Relaxed structures: Pnma Fe3C(110) on P-3m1 CaMg2As2(10-11)

2 cells of Fe3C(110) on 2 of CaMg2As2(10-11), with [001] along [1-210]; the film is strained by −3.5% and −4.5% in the plane and +4.4% along its normal. The learned potential PET-MAD placed the film on the substrate, for up to three pairs of terminations. DFT then relaxed up to 6 Å on each side of the interface, with the rest of the substrate held and the rest of the film rigid, and the same atoms of each slab alone.

The interface (24 As, 24 C, 12 Ca, 72 Fe and 24 Mg atoms), relaxed in r2SCAN+rVV10:
156
Lattice="4.3354 0 0 0 16.0619 0 0 0 44.8" pbc="T T F"
Mg 2.166 3.81 6.776
Mg 4.334 11.841 6.776
As 4.335 5.143 7.209
As 2.167 13.174 7.209
Ca 2.167 7.335 7.575
Ca 4.335 15.366 7.575
As 2.166 1.392 7.754
As 4.334 9.423 7.754
Mg 4.334 2.651 8.572
Mg 2.167 10.682 8.572
Mg 4.335 5.541 9.828
Mg 2.167 13.572 9.828
As 2.166 6.877 10.553
As 4.334 14.908 10.553
Ca 2.167 1.017 10.836
Ca 0 9.048 10.836
As 4.335 3.16 11.15
As 2.167 11.191 11.15
Mg 2.168 4.477 11.836
Mg 0 12.508 11.836
Mg 2.168 7.329 13.159
Mg 0 15.36 13.159
As 2.168 0.606 13.883
As 0 8.637 13.883
Ca 0 2.765 14.157
Ca 2.168 10.796 14.157
As 2.168 4.924 14.431
As 0 12.955 14.431
Mg 0 6.232 15.155
Mg 2.168 14.263 15.155
Mg 2.168 1.053 16.478
Mg 0 9.084 16.478
As 0 2.362 17.202
As 2.168 10.393 17.202
Ca 2.168 4.52 17.476
Ca 0 12.551 17.476
As 0 6.679 17.75
As 2.168 14.71 17.75
Mg 2.168 7.988 18.474
Mg 0 16.019 18.474
Mg 0 2.808 19.797
Mg 2.168 10.839 19.797
As 2.142 4.081 20.487
As 0.013 12.136 20.519
Ca 4.266 6.275 20.731
Ca 2.207 14.325 20.777
As 0.006 0.403 21.096
As 2.141 8.454 21.069
Mg 2.166 1.696 21.846
Mg 4.316 9.726 21.82
Mg 1.97 4.63 23.017
Mg 0.188 12.648 23.061
As 4.124 5.941 23.639
As 2.324 13.909 23.768
Ca 2.088 7.927 24.1
Ca 0.017 15.99 24.201
As 2.05 2.176 24.542
As 0.214 10.156 24.525
Mg 2.434 11.517 24.809
Mg 4.126 3.759 24.947
Fe 2.109 13.822 26.278
Fe 2.325 5.712 26.365
C 1.009 7.114 26.581
C 0.8 15.137 26.585
Fe 1.368 0.969 26.724
Fe 1.248 9.067 26.782
Fe 1.412 3.514 26.921
Fe 3.384 10.161 26.904
Fe 1.026 11.578 26.921
Fe 3.527 2.116 26.976
C 3.408 4.052 27.145
Fe 3.546 7.718 27.128
C 3.098 12.059 27.208
Fe 3.513 15.815 27.198
Fe 0.13 5.582 27.526
Fe 4.24 13.622 27.503
C 2.547 8.836 28.445
C 2.515 0.752 28.537
Fe 1.457 7.252 28.494
Fe 1.371 15.259 28.485
Fe 2.309 5.04 28.822
Fe 2.16 13.082 28.797
Fe 2.1 10.648 28.922
Fe 2.133 2.581 28.979
Fe 0.016 1.246 29.149
Fe 4.314 3.688 29.053
Fe 0.014 9.299 29.086
Fe 4.223 11.724 29.073
C 0.497 5.525 29.522
C 0.391 13.57 29.51
Fe 3.648 7.106 29.631
Fe 3.557 15.128 29.627
Fe 2.145 0.729 30.547
Fe 2.153 8.769 30.496
C 0.962 2.3 30.593
C 0.961 10.324 30.563
Fe 1.415 4.158 31.017
Fe 1.399 6.577 30.961
Fe 1.391 12.181 31.012
Fe 1.347 14.603 30.958
Fe 3.523 2.788 31.238
Fe 3.601 5.22 31.166
Fe 3.521 10.799 31.244
Fe 3.554 13.243 31.155
Fe 4.328 0.603 31.643
C 3.153 7.079 31.617
Fe 4.328 8.633 31.643
C 3.131 15.104 31.618
Fe 1.402 2.293 32.605
Fe 1.402 10.324 32.605
C 2.594 3.842 32.652
C 2.594 11.873 32.652
Fe 2.158 0.096 33.019
Fe 2.158 8.127 33.019
Fe 2.16 5.704 33.124
Fe 2.16 13.735 33.124
Fe 4.328 6.772 33.238
Fe 4.328 14.803 33.238
Fe 4.326 4.349 33.343
Fe 4.326 12.38 33.343
C 0.427 0.603 33.71
C 0.427 8.634 33.71
Fe 3.57 2.152 33.757
Fe 3.57 10.183 33.757
Fe 2.16 3.843 34.719
Fe 2.16 11.873 34.719
C 0.968 5.392 34.765
C 0.968 13.423 34.765
Fe 1.404 1.646 35.133
Fe 1.404 9.677 35.133
Fe 1.402 7.253 35.237
Fe 1.402 15.284 35.237
Fe 3.57 0.291 35.351
Fe 3.57 8.322 35.351
Fe 3.572 5.898 35.456
Fe 3.572 13.929 35.456
C 3.135 2.152 35.823
C 3.135 10.183 35.823
Fe 4.328 3.701 35.87
Fe 4.328 11.732 35.87
Fe 1.402 5.392 36.832
Fe 1.402 13.423 36.832
C 2.594 6.941 36.879
C 2.594 14.972 36.879
Fe 2.158 3.195 37.246
Fe 2.158 11.226 37.246
Fe 2.16 0.772 37.351
Fe 2.16 8.803 37.351
Fe 4.328 1.84 37.465
Fe 4.328 9.871 37.465
Fe 4.326 7.448 37.57
Fe 4.326 15.479 37.57
C 0.427 3.702 37.937
C 0.427 11.733 37.937
Fe 3.57 5.251 37.983
Fe 3.57 13.282 37.983

The strained slab of Pnma Fe3C(110) alone (24 C and 72 Fe atoms), relaxed in r2SCAN+rVV10:
96
Lattice="4.3354 0 0 0 16.0619 0 0 0 25.6" pbc="T T F"
Fe 2.202 5.716 7.068
Fe 2.202 13.747 7.068
C 0.803 7.01 7.231
C 0.803 15.041 7.231
Fe 1.26 0.91 7.383
Fe 1.26 8.941 7.383
Fe 1.17 3.516 7.549
Fe 1.17 11.547 7.549
Fe 3.384 2.118 7.648
Fe 3.384 10.149 7.648
C 3.229 4.018 7.822
Fe 3.477 7.733 7.802
C 3.229 12.049 7.822
Fe 3.477 15.764 7.802
Fe 4.334 5.53 8.222
Fe 4.334 13.561 8.222
C 2.518 0.746 9.172
Fe 1.363 7.237 9.157
C 2.518 8.777 9.172
Fe 1.363 15.268 9.157
Fe 2.21 5.025 9.491
Fe 2.21 13.056 9.491
Fe 2.068 2.57 9.609
Fe 2.068 10.601 9.609
Fe 4.325 1.238 9.788
Fe 4.231 3.661 9.765
Fe 4.325 9.27 9.788
Fe 4.231 11.692 9.765
C 0.405 5.516 10.188
C 0.405 13.547 10.188
Fe 3.557 7.083 10.29
Fe 3.557 15.114 10.29
Fe 2.116 0.717 11.193
Fe 2.116 8.748 11.193
C 0.928 2.277 11.263
C 0.928 10.308 11.263
Fe 1.327 6.564 11.634
Fe 1.327 14.595 11.634
Fe 1.367 4.139 11.689
Fe 1.367 12.17 11.689
Fe 3.539 5.207 11.84
Fe 3.539 13.238 11.84
Fe 3.477 2.761 11.911
Fe 3.477 10.793 11.911
Fe 4.292 0.591 12.319
C 3.104 7.066 12.283
Fe 4.292 8.622 12.319
C 3.104 15.097 12.283
Fe 1.366 2.281 13.281
C 2.559 3.83 13.328
Fe 1.366 10.312 13.281
C 2.559 11.861 13.328
Fe 2.122 0.084 13.695
Fe 2.122 8.115 13.695
Fe 2.125 5.692 13.8
Fe 2.125 13.723 13.8
Fe 4.292 6.761 13.914
Fe 4.292 14.791 13.914
Fe 4.29 4.337 14.019
Fe 4.29 12.368 14.019
C 0.391 0.591 14.386
Fe 3.534 2.14 14.432
C 0.391 8.622 14.386
Fe 3.534 10.171 14.432
Fe 2.125 3.831 15.395
C 0.932 5.38 15.441
Fe 2.125 11.862 15.395
C 0.932 13.411 15.441
Fe 1.368 1.634 15.808
Fe 1.368 9.665 15.808
Fe 1.366 7.241 15.913
Fe 1.366 15.272 15.913
Fe 3.534 0.279 16.027
Fe 3.534 8.31 16.027
Fe 3.536 5.887 16.132
Fe 3.536 13.918 16.132
C 3.1 2.14 16.499
Fe 4.292 3.689 16.546
C 3.1 10.171 16.499
Fe 4.292 11.72 16.546
Fe 1.366 5.38 17.508
Fe 1.366 13.411 17.508
C 2.559 6.929 17.554
C 2.559 14.96 17.554
Fe 2.122 3.183 17.922
Fe 2.122 11.214 17.922
Fe 2.125 0.76 18.026
Fe 2.125 8.791 18.026
Fe 4.292 1.828 18.141
Fe 4.292 9.859 18.141
Fe 4.29 7.436 18.245
Fe 4.29 15.467 18.245
C 0.391 3.69 18.613
C 0.391 11.721 18.613
Fe 3.534 5.239 18.659
Fe 3.534 13.27 18.659

The interface (24 As, 24 C, 12 Ca, 72 Fe and 24 Mg atoms), relaxed in r2SCAN+rVV10:
156
Lattice="4.3354 0 0 0 16.0619 0 0 0 46.08" pbc="T T F"
Mg 2.166 3.81 6.865
Mg 4.334 11.841 6.865
As 4.335 5.143 7.297
As 2.167 13.174 7.297
Ca 2.167 7.335 7.664
Ca 4.335 15.366 7.664
As 2.166 1.392 7.843
As 4.334 9.423 7.843
Mg 4.334 2.651 8.66
Mg 2.167 10.682 8.66
Mg 4.335 5.541 9.916
Mg 2.167 13.572 9.916
As 2.166 6.877 10.642
As 4.334 14.908 10.642
Ca 2.167 1.017 10.925
Ca 0 9.048 10.925
As 4.335 3.16 11.239
As 2.167 11.191 11.239
Mg 2.168 4.477 11.925
Mg 0 12.508 11.925
Mg 2.168 7.329 13.248
Mg 0 15.36 13.248
As 2.168 0.606 13.972
As 0 8.637 13.972
Ca 0 2.765 14.246
Ca 2.168 10.796 14.246
As 2.168 4.924 14.52
As 0 12.955 14.52
Mg 0 6.232 15.244
Mg 2.168 14.263 15.244
Mg 2.168 1.053 16.567
Mg 0 9.084 16.567
As 0 2.362 17.291
As 2.168 10.393 17.291
Ca 2.168 4.52 17.565
Ca 0 12.551 17.565
As 0 6.679 17.839
As 2.168 14.71 17.839
Mg 2.168 7.988 18.563
Mg 0 16.019 18.563
Mg 0 2.808 19.886
Mg 2.168 10.839 19.886
As 0.003 12.174 20.552
As 2.166 4.064 20.705
Ca 4.329 6.247 20.788
Ca 2.175 14.357 20.888
As 2.157 8.439 21.129
As 0.008 0.416 21.227
Mg 4.324 9.74 21.734
Mg 2.177 1.648 22.027
Mg 0.019 12.721 23.103
Mg 2.157 4.614 23.315
As 4.32 6.112 23.624
As 2.215 13.959 23.922
Ca 2.129 8.112 24.2
As 4.297 10.29 24.262
As 2.126 2.14 24.962
Ca 0.155 15.651 24.972
Mg 2.086 11.74 25.253
Mg 4.282 5.391 25.935
Fe 4.286 2.49 26.261
Fe 4.13 10.409 26.549
Fe 2.69 0.87 27.247
Fe 2.124 3.304 27.213
C 1.367 7.486 27.514
Fe 2.795 8.665 27.482
C 1.369 15.571 27.498
Fe 1.915 13.669 27.587
Fe 2.099 5.69 27.805
Fe 4.117 12.473 27.845
Fe 1.828 11.039 27.859
Fe 0.078 4.264 28.145
Fe 4.032 14.937 28.077
Fe 4.182 6.752 28.224
Fe 0.58 1.095 28.411
C 3.568 2.543 28.369
Fe 0.582 9.001 28.533
C 3.743 10.612 28.458
Fe 1.914 15.383 29.412
Fe 1.969 7.331 29.543
C 3.116 13.838 29.45
C 3.159 5.785 29.579
Fe 2.751 1.488 29.81
Fe 2.605 3.919 29.786
Fe 2.802 9.517 29.883
Fe 2.76 11.979 29.886
Fe 0.466 2.791 30.105
Fe 0.57 10.908 30.092
Fe 0.628 13.345 30.057
Fe 0.59 5.278 30.23
C 0.998 0.975 30.504
C 0.988 9.039 30.527
Fe 4.137 7.478 30.633
Fe 4.123 15.498 30.563
Fe 2.719 5.755 31.527
C 1.541 12.262 31.536
Fe 2.718 13.828 31.485
C 1.556 4.196 31.574
Fe 1.929 16.005 31.942
Fe 1.974 2.359 32.025
Fe 1.925 7.978 31.97
Fe 1.979 10.418 32.025
Fe 4.14 1.291 32.15
Fe 4.086 3.74 32.222
Fe 4.147 9.352 32.173
Fe 4.098 11.794 32.228
Fe 0.562 5.928 32.638
C 3.705 7.477 32.591
Fe 0.562 13.959 32.638
C 3.705 15.508 32.591
C 3.164 2.688 33.646
Fe 1.971 4.237 33.6
C 3.164 10.719 33.646
Fe 1.971 12.268 33.6
Fe 2.728 6.434 34.014
Fe 2.728 14.465 34.014
Fe 2.73 0.827 34.118
Fe 2.73 8.858 34.118
Fe 0.562 7.789 34.233
Fe 0.562 15.82 34.233
Fe 0.56 2.182 34.337
Fe 0.56 10.213 34.337
C 0.996 5.928 34.705
C 0.996 13.959 34.705
Fe 4.139 4.378 34.751
Fe 4.139 12.409 34.751
Fe 2.73 2.688 35.713
Fe 2.73 10.719 35.713
C 1.537 1.139 35.76
C 1.537 9.17 35.76
Fe 1.974 4.885 36.127
Fe 1.974 12.916 36.127
Fe 1.971 7.308 36.232
Fe 1.971 15.339 36.232
Fe 4.139 6.24 36.346
Fe 4.139 14.271 36.346
Fe 4.141 0.632 36.451
Fe 4.141 8.663 36.451
C 3.705 4.378 36.818
C 3.705 12.409 36.818
Fe 0.562 2.829 36.864
Fe 0.562 10.86 36.864
Fe 1.971 1.139 37.827
Fe 1.971 9.169 37.827
C 3.164 7.62 37.873
C 3.164 15.651 37.873
Fe 2.728 3.336 38.24
Fe 2.728 11.366 38.24
Fe 2.73 5.759 38.345
Fe 2.73 13.79 38.345
Fe 0.562 4.69 38.459
Fe 0.562 12.721 38.459
Fe 0.56 7.114 38.564
Fe 0.56 15.145 38.564
C 0.996 2.829 38.931
C 0.996 10.86 38.931

The strained slab of Pnma Fe3C(110) alone (24 C and 72 Fe atoms), relaxed in r2SCAN+rVV10:
96
Lattice="4.3354 0 0 0 16.0619 0 0 0 25.92" pbc="T T F"
Fe 4.017 2.263 6.838
Fe 4.017 10.294 6.838
Fe 2.682 0.422 7.748
Fe 2.682 8.453 7.748
C 1.349 7.139 7.902
C 1.349 15.17 7.903
Fe 1.812 2.694 8.067
Fe 1.899 5.252 8.093
Fe 1.812 10.725 8.067
Fe 1.898 13.283 8.093
Fe 4.085 4.078 8.338
Fe 4.085 12.109 8.338
Fe 4.053 6.477 8.459
Fe 4.053 14.508 8.459
Fe 0.482 0.664 8.803
C 3.594 2.25 8.838
Fe 0.482 8.695 8.803
C 3.594 10.281 8.838
Fe 1.887 6.992 9.828
Fe 1.888 15.023 9.828
C 3.086 5.457 9.856
C 3.086 13.488 9.856
Fe 2.707 1.13 10.203
Fe 2.647 3.59 10.243
Fe 2.707 9.161 10.203
Fe 2.647 11.621 10.243
Fe 0.49 2.506 10.415
Fe 0.49 10.537 10.415
Fe 0.554 4.956 10.484
Fe 0.554 12.987 10.484
C 0.914 0.657 10.853
Fe 4.075 7.132 10.94
C 0.914 8.688 10.853
Fe 4.075 15.163 10.94
C 1.496 3.881 11.91
Fe 2.663 5.45 11.857
C 1.496 11.912 11.91
Fe 2.663 13.481 11.857
Fe 1.859 7.641 12.304
Fe 1.859 15.672 12.304
Fe 1.909 2.035 12.37
Fe 1.909 10.066 12.37
Fe 4.076 0.975 12.504
Fe 4.076 9.006 12.504
Fe 4.038 3.415 12.573
Fe 4.038 11.446 12.573
C 3.645 7.14 12.937
C 3.645 15.171 12.937
Fe 0.502 5.591 12.983
Fe 0.502 13.622 12.983
Fe 1.911 3.901 13.946
Fe 1.911 11.931 13.946
C 3.104 2.351 13.992
C 3.104 10.382 13.992
Fe 2.668 6.098 14.359
Fe 2.668 14.129 14.359
Fe 2.67 0.49 14.464
Fe 2.67 8.521 14.464
Fe 0.502 7.452 14.578
Fe 0.502 15.483 14.578
Fe 0.5 1.845 14.683
Fe 0.5 9.876 14.683
Fe 4.079 4.042 15.097
C 0.936 5.591 15.05
Fe 4.079 12.073 15.097
C 0.936 13.622 15.05
C 1.477 0.802 16.105
Fe 2.67 2.351 16.059
C 1.477 8.833 16.105
Fe 2.67 10.382 16.059
Fe 1.914 4.548 16.473
Fe 1.914 12.579 16.473
Fe 1.911 6.971 16.577
Fe 1.911 15.002 16.577
Fe 4.079 5.903 16.692
Fe 4.079 13.934 16.692
Fe 4.081 0.295 16.796
Fe 4.081 8.326 16.796
Fe 0.502 2.492 17.21
C 3.645 4.042 17.164
Fe 0.502 10.523 17.21
C 3.645 12.072 17.164
Fe 1.911 0.802 18.172
C 3.104 7.283 18.219
Fe 1.911 8.833 18.172
C 3.104 15.314 18.219
Fe 2.668 2.999 18.586
Fe 2.668 11.03 18.586
Fe 2.67 5.422 18.691
Fe 2.67 13.453 18.691
Fe 0.502 4.353 18.805
Fe 0.502 12.384 18.805
Fe 0.5 6.777 18.91
Fe 0.5 14.808 18.91
C 0.936 2.492 19.277
C 0.936 10.523 19.277

The interface (24 As, 24 C, 12 Ca, 72 Fe and 24 Mg atoms), relaxed in r2SCAN+rVV10:
156
Lattice="4.3354 0 0 0 16.0619 0 0 0 46.08" pbc="T T F"
Mg 2.166 3.81 7.055
Mg 4.334 11.841 7.055
As 4.335 5.143 7.488
As 2.167 13.174 7.488
Ca 2.167 7.335 7.855
Ca 4.335 15.366 7.855
As 2.166 1.392 8.033
As 4.334 9.423 8.033
Mg 4.334 2.651 8.851
Mg 2.167 10.682 8.851
Mg 4.335 5.541 10.107
Mg 2.167 13.572 10.107
As 2.166 6.877 10.832
As 4.334 14.908 10.832
Ca 2.167 1.017 11.116
Ca 0 9.048 11.116
As 4.335 3.16 11.43
As 2.167 11.191 11.43
Mg 2.168 4.477 12.115
Mg 0 12.508 12.115
Mg 2.168 7.329 13.439
Mg 0 15.36 13.439
As 2.168 0.606 14.162
As 0 8.637 14.162
Ca 0 2.765 14.437
Ca 2.168 10.796 14.437
As 2.168 4.924 14.711
As 0 12.955 14.711
Mg 0 6.232 15.434
Mg 2.168 14.263 15.434
Mg 2.168 1.053 16.758
Mg 0 9.084 16.758
As 0 2.362 17.481
As 2.168 10.393 17.481
Ca 2.168 4.52 17.755
Ca 0 12.551 17.755
As 0 6.679 18.03
As 2.168 14.71 18.03
Mg 2.168 7.988 18.753
Mg 0 16.019 18.753
Mg 0 2.808 20.077
Mg 2.168 10.839 20.077
As 2.161 4.12 20.735
As 0.001 12.175 20.986
Ca 4.318 6.287 21.058
Ca 2.173 14.27 21.089
As 0.028 0.344 21.321
As 2.142 8.428 21.323
Mg 2.206 1.69 21.945
Mg 4.303 9.732 22.059
Mg 2.159 4.589 23.316
Mg 0.004 12.579 23.864
As 4.305 5.869 24.084
Ca 0.066 0.115 24.344
As 2.221 2.204 24.443
Ca 2.077 7.926 24.355
As 4.296 10.044 24.637
As 2.141 13.952 24.787
Mg 4.311 3.444 25.241
Mg 2.285 10.929 25.81
Fe 3.994 6.042 26.593
Fe 2.967 1.28 26.77
C 1.437 9.005 26.787
C 0.756 1.096 26.892
Fe 3.627 14.352 26.935
Fe 1.461 15.409 26.921
Fe 1.782 4.635 26.981
Fe 3.87 8.532 27.003
Fe 1.339 12.958 27.085
Fe 1.738 7.167 27.205
C 3.746 4.325 27.438
Fe 0.299 10.757 27.468
C 3.536 12.488 27.518
Fe 0.41 2.707 27.713
C 2.919 15.653 28.505
Fe 1.706 9.168 28.617
Fe 1.637 1.009 28.698
C 2.954 7.661 28.695
Fe 2.527 11.336 28.82
Fe 2.657 3.21 28.904
Fe 2.601 5.725 28.993
Fe 2.47 13.778 29.031
Fe 0.42 4.669 29.158
Fe 0.378 7.069 29.218
Fe 0.268 12.632 29.224
Fe 0.308 15.051 29.191
C 0.801 2.768 29.625
Fe 3.901 9.258 29.647
C 0.78 10.814 29.606
Fe 3.867 1.186 29.701
C 1.335 6.006 30.63
Fe 2.509 7.564 30.633
C 1.286 14.036 30.649
Fe 2.47 15.586 30.608
Fe 1.689 1.734 31.087
Fe 1.77 4.161 31.106
Fe 1.703 9.759 31.056
Fe 1.768 12.19 31.092
Fe 3.931 3.09 31.248
Fe 3.918 11.102 31.224
Fe 3.891 5.524 31.324
Fe 3.872 13.552 31.348
C 3.484 1.233 31.698
C 3.491 9.254 31.686
Fe 0.323 7.695 31.77
Fe 0.312 15.719 31.759
C 2.94 4.474 32.738
Fe 1.748 6.023 32.692
C 2.94 12.505 32.738
Fe 1.748 14.054 32.692
Fe 2.504 0.189 33.105
Fe 2.504 8.22 33.105
Fe 2.506 2.613 33.21
Fe 2.506 10.644 33.21
Fe 0.339 1.544 33.324
Fe 0.339 9.575 33.324
Fe 0.336 3.967 33.429
Fe 0.336 11.998 33.429
Fe 3.916 6.164 33.843
C 0.773 7.714 33.796
Fe 3.916 14.195 33.843
C 0.773 15.745 33.796
Fe 2.506 4.474 34.805
Fe 2.506 12.505 34.805
C 1.314 2.925 34.852
C 1.314 10.956 34.852
Fe 1.75 6.671 35.219
Fe 1.75 14.702 35.219
Fe 1.748 1.063 35.324
Fe 1.748 9.094 35.324
Fe 3.916 8.025 35.438
Fe 3.916 16.057 35.438
Fe 3.918 2.418 35.542
Fe 3.918 10.449 35.542
C 3.482 6.164 35.91
C 3.482 14.195 35.91
Fe 0.339 4.615 35.956
Fe 0.339 12.646 35.956
Fe 1.748 2.924 36.919
Fe 1.748 10.955 36.919
C 2.94 1.375 36.965
C 2.94 9.406 36.965
Fe 2.504 5.121 37.332
Fe 2.504 13.152 37.332
Fe 2.506 7.545 37.437
Fe 2.506 15.576 37.437
Fe 0.339 6.476 37.551
Fe 0.339 14.507 37.551
Fe 0.336 0.869 37.656
Fe 0.336 8.9 37.656
C 0.773 4.615 38.023
C 0.773 12.646 38.023
Fe 3.916 3.066 38.07
Fe 3.916 11.097 38.07
Fe 2.506 1.375 39.032
Fe 2.506 9.406 39.032

The strained slab of Pnma Fe3C(110) alone (24 C and 72 Fe atoms), relaxed in r2SCAN+rVV10:
96
Lattice="4.3354 0 0 0 16.0619 0 0 0 25.92" pbc="T T F"
C 0.531 1.211 7.018
C 0.531 9.242 7.018
Fe 1.022 4.761 7.206
Fe 0.892 7.387 7.159
Fe 1.022 12.793 7.206
Fe 0.892 15.418 7.159
Fe 2.983 0.713 7.415
Fe 3.142 6.245 7.374
Fe 2.983 8.744 7.415
Fe 3.142 14.276 7.374
C 3.033 4.382 7.649
C 3.033 12.413 7.649
Fe 4.128 2.78 7.806
Fe 4.128 10.811 7.806
C 2.195 7.564 8.849
C 2.195 15.595 8.849
Fe 0.994 1.079 8.868
Fe 0.994 9.11 8.868
Fe 1.975 3.249 9.073
Fe 1.975 11.28 9.073
Fe 1.781 5.722 9.284
Fe 1.781 13.753 9.284
Fe 3.992 4.622 9.423
Fe 3.992 12.653 9.423
Fe 3.999 7.071 9.49
Fe 3.999 15.102 9.49
Fe 3.232 1.224 9.921
C 0.159 2.793 9.871
Fe 3.232 9.255 9.921
C 0.159 10.824 9.871
C 0.632 6.019 10.935
Fe 1.802 7.585 10.862
C 0.632 14.05 10.935
Fe 1.802 15.616 10.862
Fe 1.037 1.747 11.315
Fe 1.088 4.161 11.348
Fe 1.037 9.778 11.315
Fe 1.088 12.192 11.348
Fe 3.252 3.092 11.487
Fe 3.252 11.123 11.487
Fe 3.191 5.531 11.561
Fe 3.191 13.562 11.561
C 2.824 1.246 11.941
C 2.824 9.277 11.941
Fe 3.975 7.704 12.014
Fe 3.975 15.735 12.014
Fe 1.074 6.037 12.937
Fe 1.074 14.068 12.937
C 2.266 4.488 12.983
C 2.266 12.519 12.983
Fe 1.83 0.203 13.351
Fe 1.83 8.234 13.351
Fe 1.832 2.626 13.455
Fe 1.832 10.657 13.455
Fe 4 1.558 13.569
Fe 4 9.589 13.569
Fe 3.998 3.981 13.674
Fe 3.998 12.012 13.674
C 0.099 7.727 14.041
C 0.099 15.758 14.041
Fe 3.242 6.178 14.088
Fe 3.242 14.209 14.088
C 0.64 2.938 15.097
Fe 1.832 4.487 15.05
C 0.64 10.969 15.097
Fe 1.832 12.518 15.05
Fe 1.076 6.684 15.464
Fe 1.076 14.716 15.464
Fe 1.074 1.077 15.569
Fe 1.074 9.108 15.569
Fe 3.242 0.008 15.683
Fe 3.242 8.039 15.683
Fe 3.244 2.432 15.788
Fe 3.244 10.463 15.788
Fe 4 4.629 16.201
C 2.808 6.178 16.155
Fe 4 12.66 16.201
C 2.808 14.209 16.155
C 2.266 1.389 17.21
Fe 1.074 2.938 17.164
C 2.266 9.42 17.21
Fe 1.074 10.969 17.164
Fe 1.83 5.135 17.577
Fe 1.83 13.166 17.577
Fe 1.832 7.559 17.682
Fe 1.832 15.589 17.682
Fe 4 6.49 17.796
Fe 4 14.521 17.796
Fe 3.998 0.882 17.901
Fe 3.998 8.913 17.901
Fe 3.242 3.079 18.315
C 0.099 4.628 18.268
Fe 3.242 11.11 18.315
C 0.099 12.659 18.268
Fe 1.832 1.389 19.277
Fe 1.832 9.42 19.277
